Relaxed structures from a DFT study of a vacancy of Se in free-standing monolayer 1T-ZrSe2

They can include metastable forms and reference structures, such as a clean host or a free molecule. Learned potentials proposed many of the starting structures, and made any amorphous part.

A slab (Se71Zr36, charge +2), relaxed in r2SCAN+rVV10:
107
Lattice="22.7573 0 0 -11.3786 19.7084 0 0 0 19" pbc="T T F"
Se 1.856 1.12 7.839
Se 20.905 1.121 7.842
Se 0.001 4.33 7.843
Se 4.006 4.501 7.765
Se 18.758 4.499 7.769
Se 11.38 17.275 7.758
Se 5.738 1.123 7.909
Se 17.024 1.123 7.912
Se -1.942 7.687 7.91
Se 1.946 7.689 7.909
Se 0.003 10.959 7.94
Se -7.584 17.465 7.904
Se -3.78 17.514 7.94
Se 3.785 17.514 7.942
Se 7.588 17.465 7.907
Se 9.501 1.125 7.992
Se 13.262 1.125 7.993
Se 7.638 4.417 8.015
Se 15.125 4.416 8.016
Se 5.75 7.686 8.013
Se 17.012 7.685 8.013
Se -3.824 10.946 7.987
Se 3.829 10.947 7.987
Se 7.617 10.93 8.045
Se 15.144 10.93 8.045
Se -5.704 14.205 7.985
Se -1.897 14.232 7.966
Se 1.902 14.232 7.967
Se 5.709 14.205 7.986
Se 9.493 14.171 8.007
Se 13.269 14.171 8.006
Se 0.003 17.523 7.969
Se 11.381 4.412 8.052
Se 9.504 7.673 8.092
Se 13.258 7.673 8.092
Se 11.381 10.924 8.087
Zr 2.182 3.447 9.095
Zr 20.581 3.447 9.101
Zr 11.382 19.38 9.091
Zr 0.003 6.575 9.377
Zr -7.578 19.703 9.373
Zr 7.583 19.703 9.376
Zr 5.8 3.273 9.541
Zr 16.963 3.274 9.544
Zr -3.837 6.666 9.542
Zr 3.842 6.667 9.541
Zr -1.881 9.871 9.495
Zr 1.885 9.871 9.496
Zr -3.779 13.144 9.536
Zr 0.002 13.146 9.531
Zr 3.784 13.144 9.538
Zr -9.417 16.332 9.533
Zr 9.423 16.333 9.534
Zr -5.664 16.425 9.493
Zr -1.886 16.418 9.533
Zr 1.892 16.418 9.534
Zr 5.67 16.424 9.496
Zr -3.781 19.686 9.498
Zr 0.003 19.695 9.542
Zr 3.787 19.686 9.5
Zr 9.515 3.282 9.6
Zr 13.247 3.282 9.601
Zr 7.61 6.581 9.647
Zr 15.152 6.581 9.648
Zr -5.702 9.879 9.594
Zr 5.705 9.88 9.594
Zr -7.567 13.112 9.591
Zr 7.572 13.112 9.592
Zr 11.381 13.111 9.64
Zr 11.381 6.578 9.675
Zr 9.493 9.847 9.671
Zr 13.269 9.848 9.671
Se 3.679 2.235 10.9
Se 19.082 2.235 10.904
Se 1.882 5.35 10.9
Se -1.877 5.351 10.903
Se -9.579 18.688 10.896
Se 9.585 18.687 10.897
Se 0.002 8.692 11.025
Se -5.747 18.645 11.024
Se 5.752 18.645 11.026
Se 7.564 2.159 11.122
Se 15.198 2.159 11.123
Se 5.655 5.453 11.109
Se 17.107 5.454 11.111
Se -3.754 8.754 11.119
Se 3.758 8.754 11.119
Se -1.885 12.028 11.089
Se 1.889 12.028 11.09
Se -5.664 12.058 11.15
Se -3.8 15.343 11.089
Se 0.002 15.327 11.1
Se 3.805 15.343 11.091
Se -7.571 15.362 11.115
Se 7.576 15.362 11.116
Se 11.381 15.37 11.102
Se -1.913 18.611 11.093
Se 1.918 18.611 11.094
Se 11.381 2.161 11.157
Se 9.475 5.448 11.204
Se 13.286 5.448 11.204
Se 7.561 8.766 11.2
Se 11.381 8.761 11.242
Se 15.201 8.766 11.2
Se 5.669 12.057 11.151
Se 9.466 12.065 11.197
Se 13.296 12.065 11.196

A slab (Se71Zr36), relaxed in r2SCAN+rVV10:
107
Lattice="22.7573 0 0 -11.3786 19.7084 0 0 0 19" pbc="T T F"
Se 3.994 4.495 7.771
Se 18.767 4.494 7.771
Se 11.38 17.287 7.771
Se 1.852 1.121 7.889
Se 5.731 1.109 7.928
Se 17.031 1.11 7.928
Se 20.911 1.12 7.889
Se 0.003 4.325 7.888
Se -1.928 7.69 7.928
Se 1.933 7.69 7.929
Se -7.577 17.475 7.928
Se 7.583 17.475 7.928
Se 9.5 1.113 7.997
Se 13.263 1.113 7.997
Se 7.638 4.412 8.003
Se 11.381 4.403 8.017
Se 15.125 4.412 8.003
Se 5.745 7.688 8.003
Se 17.017 7.69 8.003
Se 7.61 10.936 8.017
Se 15.154 10.936 8.017
Se -3.815 10.951 7.998
Se 0.002 10.959 7.951
Se 3.82 10.951 7.997
Se -5.695 14.21 7.998
Se -1.897 14.231 7.985
Se 1.901 14.231 7.985
Se 5.701 14.21 7.997
Se 9.489 14.174 8.003
Se 13.274 14.173 8.003
Se -3.782 17.512 7.95
Se 0.002 17.521 7.985
Se 3.786 17.512 7.951
Se 9.5 7.672 8.061
Se 13.262 7.673 8.061
Se 11.382 10.93 8.061
Zr 2.191 3.453 9.141
Zr 20.571 3.452 9.14
Zr 11.381 19.369 9.143
Zr 0.003 6.578 9.419
Zr -7.577 19.703 9.421
Zr 7.58 19.701 9.419
Zr 5.81 3.274 9.542
Zr 16.953 3.275 9.543
Zr -3.842 6.675 9.543
Zr 3.849 6.673 9.544
Zr -1.886 9.873 9.518
Zr 1.89 9.871 9.518
Zr -9.412 16.324 9.542
Zr 9.421 16.323 9.544
Zr -5.665 16.421 9.519
Zr 5.671 16.42 9.517
Zr -3.778 19.689 9.519
Zr 3.783 19.69 9.517
Zr 9.518 3.287 9.591
Zr 13.243 3.287 9.591
Zr 7.614 6.583 9.624
Zr 11.382 6.58 9.643
Zr 15.15 6.583 9.623
Zr 9.493 9.848 9.643
Zr 13.268 9.847 9.644
Zr 5.71 9.88 9.591
Zr 17.05 9.881 9.592
Zr -7.569 13.108 9.592
Zr -3.782 13.143 9.555
Zr 0.003 13.146 9.551
Zr 3.786 13.143 9.554
Zr 7.574 13.107 9.591
Zr 11.382 13.107 9.624
Zr -1.886 16.418 9.551
Zr 1.892 16.418 9.551
Zr 0.002 19.698 9.554
Se 3.699 2.237 10.933
Se 19.065 2.238 10.931
Se -1.888 5.365 10.931
Se 1.892 5.365 10.933
Se -9.57 18.671 10.933
Se 9.575 18.672 10.933
Se 7.57 2.169 11.145
Se 15.193 2.168 11.144
Se 5.673 5.463 11.106
Se 17.09 5.462 11.106
Se 0.003 8.697 11.055
Se -3.763 8.752 11.144
Se 3.769 8.753 11.145
Se -1.887 12.029 11.113
Se 1.892 12.029 11.112
Se -3.799 15.34 11.113
Se 0.002 15.328 11.132
Se 3.804 15.341 11.111
Se 11.381 15.35 11.107
Se -7.576 15.354 11.145
Se 7.58 15.353 11.144
Se -5.739 18.643 11.055
Se -1.909 18.614 11.112
Se 1.915 18.613 11.112
Se 5.746 18.643 11.054
Se 11.381 2.165 11.156
Se 9.479 5.456 11.186
Se 13.284 5.456 11.185
Se 7.571 8.762 11.186
Se 11.382 8.758 11.229
Se 15.192 8.762 11.186
Se -5.666 12.055 11.156
Se 5.671 12.055 11.155
Se 9.473 12.056 11.186
Se 13.29 12.057 11.186

A slab (Se71Zr36, charge +1, net moment 1 μB), relaxed in r2SCAN+rVV10:
107
Lattice="22.7573 0 0 -11.3786 19.7084 0 0 0 19" pbc="T T F"
Se 3.999 4.497 7.767
Se 18.76 4.495 7.769
Se 11.379 17.28 7.77
Se 1.851 1.118 7.868
Se 5.732 1.113 7.92
Se 17.026 1.113 7.92
Se 20.906 1.118 7.868
Se -0.001 4.325 7.867
Se -1.936 7.688 7.92
Se 1.936 7.689 7.92
Se 0 10.958 7.949
Se -7.583 17.469 7.921
Se -3.783 17.51 7.948
Se 3.783 17.51 7.947
Se 7.583 17.468 7.92
Se 9.498 1.116 7.994
Se 13.26 1.116 7.993
Se 7.636 4.413 8.007
Se 11.379 4.406 8.03
Se 15.122 4.412 8.006
Se 5.745 7.688 8.007
Se 17.013 7.688 8.006
Se -3.821 10.948 7.994
Se 3.821 10.948 7.995
Se 7.61 10.932 8.031
Se 15.147 10.933 8.031
Se -5.702 14.206 7.994
Se -1.899 14.23 7.979
Se 1.899 14.23 7.979
Se 5.702 14.206 7.994
Se 9.488 14.171 8.007
Se 13.269 14.171 8.007
Se 0 17.519 7.978
Se 9.499 7.672 8.073
Se 13.258 7.672 8.072
Se 11.379 10.927 8.073
Zr 2.186 3.449 9.117
Zr 20.573 3.448 9.121
Zr 11.379 19.373 9.122
Zr 0 6.574 9.401
Zr -7.579 19.701 9.402
Zr 7.579 19.701 9.401
Zr 5.805 3.273 9.54
Zr 16.953 3.273 9.54
Zr -3.843 6.67 9.541
Zr 3.843 6.671 9.54
Zr -1.885 9.871 9.509
Zr 1.885 9.871 9.51
Zr -3.782 13.142 9.548
Zr 0 13.145 9.545
Zr 3.782 13.142 9.548
Zr -9.418 16.325 9.542
Zr 9.417 16.326 9.541
Zr -5.667 16.421 9.509
Zr -1.889 16.417 9.545
Zr 1.889 16.417 9.544
Zr 5.667 16.421 9.508
Zr -3.782 19.687 9.509
Zr 0 19.694 9.548
Zr 3.782 19.687 9.508
Zr 9.515 3.283 9.593
Zr 13.243 3.283 9.593
Zr 7.61 6.581 9.633
Zr 15.148 6.581 9.632
Zr 5.706 9.88 9.594
Zr 17.051 9.879 9.594
Zr -7.57 13.108 9.594
Zr 7.57 13.107 9.594
Zr 11.379 13.108 9.633
Zr 11.379 6.578 9.654
Zr 9.492 9.846 9.654
Zr 13.266 9.846 9.655
Se 3.688 2.236 10.916
Se 19.069 2.236 10.918
Se -1.886 5.357 10.918
Se 1.886 5.357 10.915
Se -9.577 18.678 10.919
Se 9.577 18.677 10.918
Se 0 8.693 11.043
Se -5.745 18.643 11.043
Se 5.744 18.643 11.042
Se 7.566 2.163 11.132
Se 15.192 2.163 11.131
Se 5.662 5.456 11.105
Se 17.095 5.456 11.105
Se -3.762 8.751 11.132
Se 3.762 8.752 11.133
Se -1.888 12.027 11.104
Se 1.888 12.027 11.104
Se -3.801 15.341 11.104
Se 0 15.327 11.119
Se 3.802 15.341 11.104
Se -7.575 15.356 11.133
Se 7.575 15.356 11.132
Se 11.378 15.358 11.106
Se -1.913 18.611 11.104
Se 1.914 18.611 11.103
Se 11.379 2.162 11.155
Se 9.476 5.451 11.191
Se 13.282 5.451 11.191
Se 7.565 8.761 11.192
Se 11.379 8.757 11.233
Se 15.193 8.761 11.191
Se -5.668 12.054 11.156
Se 5.668 12.055 11.156
Se 9.467 12.058 11.192
Se 13.29 12.057 11.192

A slab (Se71Zr36, charge +2), relaxed in HSE06:
107
Lattice="22.7534 0 0 -11.3767 19.705 0 0 0 19" pbc="T T F"
Se 1.848 1.121 7.847
Se 4.009 4.505 7.761
Se 18.741 4.505 7.768
Se 11.375 17.262 7.762
Se 5.735 1.122 7.906
Se 17.017 1.123 7.915
Se 20.902 1.122 7.852
Se -0.003 4.325 7.851
Se -1.947 7.689 7.915
Se 1.942 7.69 7.912
Se -0.002 10.959 7.947
Se -7.586 17.459 7.908
Se -3.782 17.508 7.942
Se 3.781 17.509 7.947
Se 7.583 17.461 7.913
Se 9.497 1.123 7.989
Se 13.257 1.124 7.993
Se 7.636 4.418 8.011
Se 11.378 4.413 8.049
Se 15.118 4.418 8.017
Se 5.747 7.688 8.013
Se 17.005 7.686 8.018
Se -3.827 10.945 7.995
Se 3.824 10.946 7.993
Se 7.613 10.93 8.049
Se -5.706 14.2 7.991
Se -1.9 14.228 7.973
Se 1.898 14.229 7.974
Se 5.705 14.202 7.993
Se 9.488 14.167 8.014
Se 13.263 14.166 8.013
Se 0 17.518 7.972
Se 9.5 7.674 8.091
Se 13.254 7.673 8.094
Se 11.377 10.924 8.092
Se 15.139 10.928 8.051
Zr 2.191 3.455 9.091
Zr 20.56 3.454 9.097
Zr 11.376 19.363 9.091
Zr 0 6.576 9.375
Zr -7.578 19.7 9.368
Zr 7.577 19.701 9.376
Zr 5.802 3.274 9.533
Zr 16.949 3.275 9.543
Zr -3.843 6.671 9.543
Zr 3.843 6.671 9.537
Zr -1.884 9.872 9.501
Zr 1.882 9.871 9.499
Zr -3.782 13.143 9.541
Zr -0.001 13.145 9.537
Zr 3.78 13.143 9.542
Zr -9.417 16.324 9.535
Zr 9.415 16.325 9.538
Zr -5.666 16.422 9.494
Zr -1.889 16.416 9.534
Zr 1.888 16.416 9.537
Zr 5.664 16.422 9.499
Zr -3.782 19.682 9.493
Zr -0.001 19.691 9.539
Zr 3.781 19.683 9.5
Zr 9.512 3.282 9.593
Zr 13.239 3.281 9.597
Zr 7.609 6.581 9.643
Zr 15.143 6.582 9.65
Zr -5.704 9.88 9.599
Zr 5.702 9.881 9.595
Zr -7.568 13.109 9.595
Zr 7.567 13.109 9.596
Zr 11.376 13.107 9.645
Zr 11.376 6.577 9.672
Zr 9.488 9.846 9.671
Zr 13.263 9.847 9.673
Se 3.679 2.239 10.89
Se 19.073 2.239 10.897
Se -1.883 5.349 10.897
Se 1.884 5.349 10.893
Se -9.581 18.683 10.89
Se 9.582 18.683 10.893
Se 0 8.687 11.025
Se -5.75 18.645 11.018
Se 5.748 18.644 11.024
Se 7.561 2.159 11.113
Se 15.189 2.159 11.12
Se 5.654 5.452 11.101
Se 17.098 5.453 11.109
Se -3.757 8.753 11.121
Se 3.756 8.752 11.117
Se -1.888 12.026 11.093
Se 1.886 12.026 11.093
Se -3.803 15.343 11.09
Se -0.002 15.327 11.101
Se 3.8 15.342 11.092
Se -7.571 15.36 11.115
Se 7.57 15.359 11.118
Se 11.377 15.366 11.103
Se -1.917 18.61 11.089
Se 1.912 18.61 11.092
Se 11.374 2.161 11.151
Se 9.471 5.446 11.196
Se 13.278 5.446 11.2
Se 7.557 8.763 11.197
Se 11.375 8.757 11.239
Se 15.194 8.764 11.201
Se -5.666 12.056 11.152
Se 5.664 12.054 11.152
Se 9.461 12.061 11.197
Se 13.291 12.062 11.198

A slab (Se71Zr36, charge +1, net moment 1 μB), relaxed in HSE06:
107
Lattice="22.7534 0 0 -11.3767 19.705 0 0 0 19" pbc="T T F"
Se 4.003 4.503 7.776
Se 18.749 4.504 7.768
Se 11.377 17.272 7.765
Se 1.848 1.128 7.879
Se 5.732 1.121 7.923
Se 17.021 1.119 7.919
Se 20.906 1.126 7.875
Se 0.001 4.325 7.882
Se -1.936 7.692 7.923
Se 1.937 7.692 7.926
Se 0.001 10.96 7.95
Se -7.581 17.47 7.92
Se -3.783 17.513 7.947
Se 3.783 17.512 7.946
Se 7.581 17.469 7.918
Se 9.496 1.122 7.996
Se 13.257 1.122 7.994
Se 7.635 4.418 8.013
Se 11.376 4.411 8.033
Se 15.117 4.418 8.008
Se 5.745 7.691 8.014
Se 17.008 7.691 8.009
Se 3.821 10.95 7.997
Se 7.609 10.933 8.034
Se 15.143 10.934 8.031
Se -3.821 10.95 7.995
Se -5.702 14.208 7.994
Se -1.899 14.232 7.977
Se 1.899 14.231 7.977
Se 5.702 14.207 7.994
Se 9.486 14.169 8.008
Se 13.267 14.171 8.008
Se 0 17.521 7.976
Se 9.496 7.675 8.079
Se 13.255 7.675 8.077
Se 11.376 10.929 8.077
Zr 2.196 3.46 9.128
Zr 20.556 3.46 9.12
Zr 11.377 19.36 9.115
Zr 0 6.58 9.401
Zr -7.577 19.703 9.397
Zr 7.577 19.703 9.393
Zr 5.809 3.279 9.545
Zr 16.943 3.28 9.538
Zr -3.847 6.679 9.54
Zr 3.848 6.679 9.546
Zr -1.886 9.875 9.508
Zr 1.886 9.875 9.51
Zr -3.783 13.145 9.544
Zr 0 13.148 9.54
Zr 3.783 13.144 9.545
Zr -9.414 16.321 9.538
Zr 9.414 16.322 9.536
Zr -5.666 16.422 9.505
Zr -1.888 16.419 9.539
Zr 1.888 16.419 9.538
Zr 5.666 16.422 9.504
Zr -3.78 19.688 9.507
Zr 0 19.696 9.544
Zr 3.78 19.688 9.504
Zr 9.515 3.289 9.595
Zr 13.237 3.289 9.592
Zr 7.612 6.586 9.639
Zr 15.142 6.586 9.634
Zr -5.708 9.884 9.592
Zr 5.708 9.884 9.596
Zr -7.569 13.107 9.591
Zr 7.57 13.107 9.593
Zr 11.377 13.107 9.634
Zr 11.377 6.583 9.658
Zr 9.491 9.848 9.658
Zr 13.262 9.849 9.656
Se 3.691 2.241 10.917
Se 19.063 2.242 10.91
Se -1.891 5.361 10.913
Se 1.889 5.363 10.919
Se -9.578 18.675 10.909
Se 9.576 18.676 10.908
Se -0.001 8.696 11.039
Se -5.745 18.644 11.036
Se 5.745 18.645 11.033
Se 7.567 2.166 11.132
Se 15.188 2.167 11.128
Se 5.663 5.461 11.108
Se 17.09 5.46 11.103
Se -3.763 8.756 11.129
Se 3.762 8.757 11.133
Se -1.888 12.03 11.098
Se 1.888 12.031 11.099
Se -3.801 15.343 11.097
Se 0 15.329 11.111
Se 3.801 15.344 11.096
Se -7.573 15.357 11.128
Se 7.573 15.358 11.127
Se 11.376 15.359 11.101
Se -1.912 18.613 11.097
Se 1.913 18.613 11.096
Se 11.378 2.165 11.152
Se 9.475 5.455 11.193
Se 13.279 5.455 11.19
Se 7.564 8.766 11.193
Se 11.377 8.76 11.235
Se 15.19 8.765 11.189
Se -5.666 12.057 11.15
Se 5.666 12.059 11.152
Se 9.466 12.061 11.19
Se 13.288 12.06 11.189

A slab (Se71Zr36), relaxed in HSE06:
107
Lattice="22.7534 0 0 -11.3767 19.705 0 0 0 19" pbc="T T F"
Se 3.997 4.498 7.785
Se 18.754 4.5 7.768
Se 11.377 17.275 7.774
Se 1.847 1.127 7.91
Se 5.728 1.113 7.94
Se 17.022 1.111 7.926
Se 20.909 1.124 7.9
Se 0.003 4.322 7.908
Se -1.929 7.692 7.932
Se 1.932 7.691 7.938
Se -7.578 17.473 7.938
Se 7.577 17.47 7.929
Se 9.493 1.115 8.003
Se 13.255 1.114 7.997
Se 7.633 4.414 8.014
Se 11.373 4.404 8.018
Se 15.116 4.414 8.001
Se 5.742 7.69 8.014
Se 17.009 7.692 8.003
Se 3.817 10.95 8.005
Se 7.604 10.934 8.022
Se 15.146 10.937 8.018
Se -3.817 10.952 8
Se 0.001 10.958 7.955
Se -5.698 14.21 8.003
Se -1.9 14.231 7.987
Se 1.898 14.229 7.986
Se 5.697 14.207 8.001
Se 9.484 14.169 8.009
Se 13.268 14.171 8.011
Se -3.785 17.512 7.956
Se -0.002 17.519 7.985
Se 3.782 17.51 7.95
Se 9.492 7.672 8.069
Se 13.255 7.673 8.063
Se 11.375 10.931 8.067
Zr 20.551 3.461 9.14
Zr 11.376 19.352 9.143
Zr 2.2 3.462 9.157
Zr 0 6.581 9.423
Zr -7.577 19.7 9.427
Zr 7.574 19.7 9.414
Zr 16.938 3.279 9.536
Zr -3.85 6.682 9.539
Zr -1.89 9.874 9.519
Zr 1.887 9.873 9.523
Zr -0.001 13.146 9.549
Zr -9.413 16.315 9.549
Zr 9.412 16.315 9.542
Zr -5.667 16.418 9.523
Zr -1.889 16.416 9.55
Zr 1.887 16.417 9.547
Zr 5.666 16.418 9.517
Zr -3.779 19.688 9.523
Zr 3.777 19.688 9.514
Zr 5.813 3.277 9.554
Zr 9.516 3.29 9.596
Zr 13.235 3.29 9.589
Zr 7.612 6.585 9.634
Zr 11.376 6.582 9.644
Zr 15.14 6.585 9.622
Zr 3.85 6.681 9.552
Zr 9.491 9.846 9.648
Zr 13.26 9.846 9.644
Zr 5.71 9.882 9.599
Zr 17.041 9.882 9.59
Zr -3.785 13.142 9.553
Zr 3.783 13.142 9.554
Zr 7.57 13.103 9.595
Zr 11.376 13.104 9.631
Zr 15.182 13.103 9.595
Zr -0.001 19.696 9.551
Se 3.699 2.24 10.941
Se 19.052 2.241 10.924
Se -1.898 5.367 10.927
Se 1.892 5.37 10.939
Se -9.575 18.665 10.933
Se 9.569 18.667 10.927
Se 5.741 18.643 11.048
Se 15.186 2.17 11.138
Se 5.671 5.465 11.114
Se 17.081 5.463 11.099
Se -0.002 8.697 11.055
Se -3.768 8.753 11.141
Se -1.89 12.029 11.109
Se 1.888 12.031 11.111
Se -7.576 15.35 11.148
Se -3.8 15.338 11.11
Se 0 15.327 11.128
Se 3.8 15.34 11.107
Se 11.374 15.347 11.107
Se 7.574 15.352 11.143
Se -5.742 18.641 11.057
Se -1.91 18.611 11.11
Se 1.911 18.612 11.105
Se 7.569 2.169 11.15
Se 11.379 2.164 11.153
Se 9.477 5.457 11.189
Se 13.278 5.457 11.182
Se 3.765 8.755 11.15
Se 7.568 8.763 11.191
Se 11.377 8.757 11.232
Se 15.185 8.761 11.182
Se -5.667 12.054 11.154
Se 5.665 12.057 11.157
Se 9.467 12.055 11.188
Se 13.284 12.054 11.186

A slab (Se71Zr36, charge -1, net moment 1 μB), relaxed in r2SCAN+rVV10:
107
Lattice="22.7573 0 0 -11.3786 19.7084 0 0 0 19" pbc="T T F"
Se 3.991 4.492 7.779
Se 18.77 4.492 7.783
Se 11.38 17.291 7.778
Se 1.851 1.122 7.898
Se 5.731 1.109 7.927
Se 17.03 1.111 7.935
Se 20.911 1.121 7.899
Se 0.002 4.324 7.899
Se -1.929 7.69 7.935
Se 1.931 7.689 7.931
Se -7.577 17.476 7.927
Se 7.582 17.476 7.93
Se 9.499 1.112 7.996
Se 13.263 1.112 7.994
Se 7.635 4.411 7.996
Se 11.38 4.402 8.014
Se 15.126 4.41 7.999
Se 5.741 7.689 8.002
Se 9.499 7.672 8.05
Se 17.019 7.689 8
Se 7.606 10.938 8.014
Se 11.381 10.932 8.05
Se 15.154 10.937 8.014
Se -3.813 10.952 7.994
Se 0 10.96 7.956
Se 3.818 10.952 7.992
Se -5.695 14.211 7.996
Se -1.896 14.232 7.981
Se 1.899 14.233 7.986
Se 5.699 14.211 7.992
Se 9.487 14.178 8.002
Se 13.274 14.176 7.996
Se -3.782 17.513 7.953
Se 0.002 17.52 7.98
Se 3.784 17.514 7.956
Se 13.262 7.672 8.055
Zr 2.192 3.449 9.155
Zr 20.571 3.452 9.158
Zr 11.384 19.371 9.154
Zr 0.003 6.583 9.429
Zr -7.569 19.699 9.428
Zr 7.576 19.699 9.429
Zr 5.814 3.276 9.544
Zr 16.948 3.279 9.548
Zr -3.847 6.677 9.548
Zr 3.85 6.673 9.547
Zr -1.888 9.875 9.524
Zr 1.892 9.876 9.521
Zr -9.412 16.32 9.544
Zr 9.421 16.323 9.547
Zr -5.663 16.418 9.519
Zr 5.669 16.417 9.521
Zr -3.774 19.689 9.519
Zr 3.779 19.69 9.524
Zr 9.519 3.286 9.589
Zr 13.241 3.286 9.591
Zr 7.617 6.584 9.619
Zr 11.38 6.58 9.638
Zr 15.145 6.585 9.621
Zr 9.494 9.848 9.637
Zr 13.267 9.848 9.638
Zr -5.707 9.883 9.592
Zr 5.711 9.881 9.591
Zr -7.568 13.107 9.589
Zr -3.781 13.144 9.556
Zr 0.002 13.147 9.553
Zr 3.786 13.143 9.556
Zr 7.574 13.107 9.59
Zr 11.382 13.105 9.619
Zr -1.885 16.418 9.552
Zr 1.891 16.418 9.553
Zr 0.002 19.696 9.556
Se 3.703 2.236 10.944
Se 19.062 2.235 10.945
Se -1.887 5.367 10.945
Se 1.895 5.366 10.942
Se -9.567 18.669 10.943
Se 9.576 18.67 10.941
Se 7.576 2.167 11.145
Se 15.191 2.168 11.148
Se 5.677 5.463 11.112
Se 17.088 5.463 11.111
Se 0.004 8.699 11.065
Se -3.764 8.754 11.148
Se 3.774 8.753 11.146
Se -1.886 12.03 11.117
Se 1.894 12.029 11.121
Se -7.571 15.349 11.144
Se -3.797 15.339 11.121
Se 0.005 15.326 11.135
Se 3.805 15.339 11.121
Se 7.582 15.348 11.145
Se 11.383 15.346 11.112
Se -5.734 18.64 11.059
Se -1.908 18.612 11.12
Se 1.915 18.612 11.117
Se 5.743 18.64 11.064
Se 11.381 2.165 11.163
Se 9.483 5.456 11.182
Se 13.282 5.457 11.188
Se 7.574 8.761 11.187
Se 11.383 8.757 11.222
Se 15.19 8.762 11.188
Se -5.666 12.055 11.162
Se 5.674 12.053 11.156
Se 9.475 12.054 11.187
Se 13.291 12.053 11.182

A slab (Se71Zr36, charge -2), relaxed in r2SCAN+rVV10:
107
Lattice="22.7573 0 0 -11.3786 19.7084 0 0 0 19" pbc="T T F"
Se 3.988 4.49 7.783
Se 18.773 4.49 7.785
Se 11.381 17.295 7.783
Se 1.851 1.121 7.904
Se 5.73 1.108 7.931
Se 17.03 1.109 7.934
Se 20.911 1.121 7.903
Se 0.003 4.324 7.902
Se -1.928 7.691 7.934
Se 1.931 7.691 7.931
Se -7.576 17.477 7.932
Se 7.581 17.476 7.932
Se 9.498 1.11 7.994
Se 13.263 1.11 7.993
Se 7.634 4.408 7.995
Se 11.38 4.399 8.013
Se 15.128 4.408 7.996
Se 5.74 7.689 7.996
Se 9.499 7.672 8.042
Se 13.263 7.672 8.045
Se 17.021 7.689 7.996
Se 7.605 10.938 8.011
Se 11.381 10.931 8.043
Se 15.156 10.938 8.012
Se -3.812 10.953 7.993
Se 0.001 10.961 7.96
Se 3.816 10.953 7.992
Se -5.694 14.213 7.994
Se -1.895 14.233 7.982
Se 1.898 14.233 7.985
Se 5.698 14.212 7.992
Se 9.487 14.178 7.996
Se 13.275 14.177 7.994
Se -3.781 17.512 7.959
Se 0.002 17.518 7.983
Se 3.784 17.512 7.96
Zr 2.19 3.451 9.165
Zr 20.573 3.453 9.166
Zr 11.382 19.371 9.165
Zr 0.003 6.588 9.435
Zr -7.568 19.698 9.437
Zr 7.572 19.698 9.435
Zr 5.814 3.279 9.548
Zr 16.947 3.279 9.549
Zr -3.848 6.678 9.549
Zr 3.853 6.676 9.547
Zr -1.889 9.878 9.527
Zr 1.893 9.877 9.526
Zr -9.414 16.318 9.547
Zr 9.421 16.318 9.547
Zr -5.663 16.416 9.526
Zr 5.668 16.415 9.526
Zr -3.773 19.69 9.526
Zr 3.777 19.69 9.527
Zr 9.519 3.285 9.59
Zr 13.241 3.286 9.591
Zr 7.618 6.585 9.617
Zr 11.381 6.58 9.632
Zr 15.144 6.586 9.617
Zr 9.494 9.848 9.632
Zr 13.267 9.848 9.632
Zr -5.707 9.884 9.591
Zr 5.711 9.882 9.589
Zr -7.567 13.107 9.59
Zr -3.781 13.145 9.56
Zr 0.002 13.148 9.558
Zr 3.785 13.144 9.56
Zr 7.573 13.106 9.59
Zr 11.381 13.103 9.617
Zr -1.886 16.418 9.559
Zr 1.89 16.418 9.559
Zr 0.001 19.696 9.561
Se 1.894 5.37 10.95
Se 9.572 18.668 10.95
Se 3.703 2.236 10.952
Se 19.061 2.235 10.952
Se -1.887 5.37 10.952
Se -9.567 18.669 10.953
Se 7.576 2.171 11.15
Se 5.678 5.466 11.116
Se 17.085 5.465 11.114
Se 0.004 8.703 11.071
Se 3.776 8.755 11.149
Se -1.887 12.03 11.127
Se 1.894 12.03 11.129
Se -7.573 15.347 11.15
Se -3.798 15.339 11.129
Se 0.004 15.327 11.141
Se 3.804 15.339 11.129
Se 7.581 15.347 11.149
Se 11.381 15.343 11.116
Se -5.733 18.639 11.071
Se -1.908 18.614 11.13
Se 1.914 18.613 11.127
Se 5.741 18.64 11.072
Se 11.381 2.167 11.167
Se 15.188 2.17 11.15
Se 9.483 5.459 11.185
Se 13.28 5.459 11.188
Se -3.767 8.756 11.15
Se 7.575 8.763 11.188
Se 11.382 8.758 11.217
Se 15.188 8.764 11.188
Se -5.668 12.054 11.167
Se 5.675 12.053 11.163
Se 9.474 12.052 11.188
Se 13.29 12.052 11.185
